Relaxed crystal structures

Ag16Cu8RuO4(PO4)7 (P1), relaxed in r2SCAN:
{"group": "P1", "cell": {"a": 10.606, "b": 9.968, "c": 10.502, "alpha": 63.44, "beta": 101.7, "gamma": 67.88}, "sites": [["Ag", "1a", 0.5009, 0.251, 0.4983], ["Ag", "1a", 0.5909, 0.3296, 0.2328], ["Ag", "1a", 0.5116, 0.2435, 1.0035], ["Ag", "1a", 0.6009, 0.3189, 0.7437], ["Ag", "1a", 0.0039, 0.5009, 0.4954], ["Ag", "1a", 0.0952, 0.5791, 0.2405], ["Ag", "1a", 0.0164, 0.495, 1.0007], ["Ag", "1a", 0.1007, 0.5734, 0.7379], ["Ag", "1a", 0.5094, 0.7463, 0.5046], ["Ag", "1a", 0.6064, 0.8139, 0.2477], ["Ag", "1a", 0.5294, 0.7316, 1.0148], ["Ag", "1a", 0.6075, 0.816, 0.7468], ["Ag", "1a", 0.0072, -0.0012, 0.5049], ["Ag", "1a", 0.115, 0.0549, 0.2523], ["Ag", "1a", 0.0122, -0.0052, 1.005], ["Ag", "1a", 0.0994, 0.0767, 0.7406], ["Cu", "1a", 0.711, 0.3395, 0.0216], ["Cu", "1a", 0.7047, 0.3379, 0.5254], ["Cu", "1a", 0.2082, 0.5939, 0.0214], ["Cu", "1a", 0.2052, 0.5891, 0.5201], ["Cu", "1a", 0.71, 0.8465, 0.0297], ["Cu", "1a", 0.7074, 0.8416, 0.5218], ["Cu", "1a", 0.2076, 0.0928, 0.0182], ["Cu", "1a", 0.2085, 0.0856, 0.5271], ["Ru", "1a", 0.8797, 0.3987, 0.2522], ["P", "1a", 0.887, 0.4048, 0.7599], ["P", "1a", 0.388, 0.6564, 0.2596], ["P", "1a", 0.39, 0.6495, 0.7617], ["P", "1a", 0.8841, 0.915, 0.2638], ["P", "1a", 0.8888, 0.9025, 0.7662], ["P", "1a", 0.3908, 0.1532, 0.2616], ["P", "1a", 0.3897, 0.1486, 0.7644], ["O", "1a", 0.8016, 0.1098, 0.2095], ["O", "1a", 0.8077, 0.3005, 0.3838], ["O", "1a", 0.9021, 0.3518, 0.109], ["O", "1a", 0.5538, 0.5836, 0.3745], ["O", "1a", 0.7932, 0.1005, 0.6964], ["O", "1a", 0.8222, 0.3086, 0.8584], ["O", "1a", 0.8874, 0.3742, 0.6283], ["O", "1a", 0.5568, 0.5826, 0.8691], ["O", "1a", 0.3007, 0.3533, 0.1874], ["O", "1a", 0.3193, 0.5629, 0.3539], ["O", "1a", 0.3926, 0.6261, 0.1278], ["O", "1a", 0.0553, 0.8344, 0.3723], ["O", "1a", 0.2969, 0.3488, 0.6865], ["O", "1a", 0.3271, 0.5532, 0.8637], ["O", "1a", 0.3919, 0.6154, 0.632], ["O", "1a", 0.0553, 0.8378, 0.8726], ["O", "1a", 0.8439, 0.6198, 0.2007], ["O", "1a", 0.8214, 0.8159, 0.3628], ["O", "1a", 0.8723, 0.9058, 0.12], ["O", "1a", 0.5566, 0.0858, 0.3717], ["O", "1a", 0.7975, 0.6036, 0.6907], ["O", "1a", 0.8293, 0.8018, 0.8695], ["O", "1a", 0.8913, 0.8702, 0.6356], ["O", "1a", 0.5543, 0.0847, 0.8756], ["O", "1a", 0.3002, 0.8549, 0.1897], ["O", "1a", 0.3266, 0.0587, 0.3627], ["O", "1a", 0.3941, 0.1172, 0.1333], ["O", "1a", 0.0749, 0.324, 0.3907], ["O", "1a", 0.299, 0.8478, 0.6901], ["O", "1a", 0.327, 0.0518, 0.8653], ["O", "1a", 0.4006, 0.1069, 0.6405], ["O", "1a", 0.0543, 0.3357, 0.8683]]}

Ag16Cu8PdO4(PO4)7 (P1), relaxed in r2SCAN:
{"group": "P1", "cell": {"a": 10.736, "b": 10.042, "c": 10.517, "alpha": 62.95, "beta": 101.4, "gamma": 66.45}, "sites": [["Ag", "1a", 0.5009, 0.251, 0.4983], ["Ag", "1a", 0.6033, 0.3346, 0.2193], ["Ag", "1a", 0.5169, 0.2364, 1.0089], ["Ag", "1a", 0.6092, 0.2996, 0.7576], ["Ag", "1a", -0.0196, 0.5244, 0.4879], ["Ag", "1a", 0.1001, 0.5678, 0.257], ["Ag", "1a", 0.0046, 0.4975, 1.0181], ["Ag", "1a", 0.0975, 0.5745, 0.7506], ["Ag", "1a", 0.5006, 0.7541, 0.4908], ["Ag", "1a", 0.5718, 0.8684, 0.2198], ["Ag", "1a", 0.5326, 0.7226, 1.016], ["Ag", "1a", 0.5994, 0.824, 0.7325], ["Ag", "1a", 0.0178, 0.0112, 0.5112], ["Ag", "1a", 0.1455, 0.0142, 0.2824], ["Ag", "1a", -0.005, 0.0113, 1.0028], ["Ag", "1a", 0.1055, 0.0877, 0.7453], ["Cu", "1a", 0.7531, 0.4101, 0.0033], ["Cu", "1a", 0.7234, 0.3536, 0.4873], ["Cu", "1a", 0.1906, 0.616, 0.0129], ["Cu", "1a", 0.1927, 0.5943, 0.5254], ["Cu", "1a", 0.7697, 0.7903, 0.0298], ["Cu", "1a", 0.696, 0.8639, 0.505], ["Cu", "1a", 0.1933, 0.1025, 0.0127], ["Cu", "1a", 0.2124, 0.112, 0.5252], ["Pd", "1a", 0.8547, 0.4541, 0.2161], ["P", "1a", 0.8744, 0.4207, 0.7556], ["P", "1a", 0.3815, 0.6563, 0.2573], ["P", "1a", 0.3843, 0.6506, 0.7529], ["P", "1a", 0.8738, 0.9241, 0.2601], ["P", "1a", 0.8766, 0.9257, 0.7513], ["P", "1a", 0.3762, 0.1731, 0.2584], ["P", "1a", 0.3944, 0.1451, 0.7735], ["O", "1a", 0.7688, 0.1298, 0.1675], ["O", "1a", 0.822, 0.2816, 0.3802], ["O", "1a", 0.9475, 0.2958, 0.1518], ["O", "1a", 0.5434, 0.5942, 0.3683], ["O", "1a", 0.7663, 0.1297, 0.6683], ["O", "1a", 0.8067, 0.3338, 0.8575], ["O", "1a", 0.877, 0.3764, 0.634], ["O", "1a", 0.5433, 0.5967, 0.8603], ["O", "1a", 0.2744, 0.3758, 0.1793], ["O", "1a", 0.3224, 0.5573, 0.3606], ["O", "1a", 0.3874, 0.6228, 0.1286], ["O", "1a", 0.0405, 0.8485, 0.3789], ["O", "1a", 0.2902, 0.3479, 0.6923], ["O", "1a", 0.3277, 0.5514, 0.8599], ["O", "1a", 0.3988, 0.6047, 0.6325], ["O", "1a", 0.0386, 0.8666, 0.8596], ["O", "1a", 0.7463, 0.6746, 0.207], ["O", "1a", 0.8126, 0.829, 0.3634], ["O", "1a", 0.8895, 0.8799, 0.138], ["O", "1a", 0.5426, 0.1141, 0.3537], ["O", "1a", 0.7784, 0.6243, 0.6745], ["O", "1a", 0.8171, 0.8271, 0.8558], ["O", "1a", 0.8849, 0.8825, 0.6301], ["O", "1a", 0.5602, 0.0755, 0.8803], ["O", "1a", 0.2776, 0.86, 0.1773], ["O", "1a", 0.3285, 0.0702, 0.3756], ["O", "1a", 0.3687, 0.1389, 0.1288], ["O", "1a", 0.0604, 0.3525, 0.3989], ["O", "1a", 0.2767, 0.8567, 0.6617], ["O", "1a", 0.3393, 0.04, 0.8791], ["O", "1a", 0.3964, 0.1082, 0.6441], ["O", "1a", 0.0402, 0.3519, 0.8642]]}
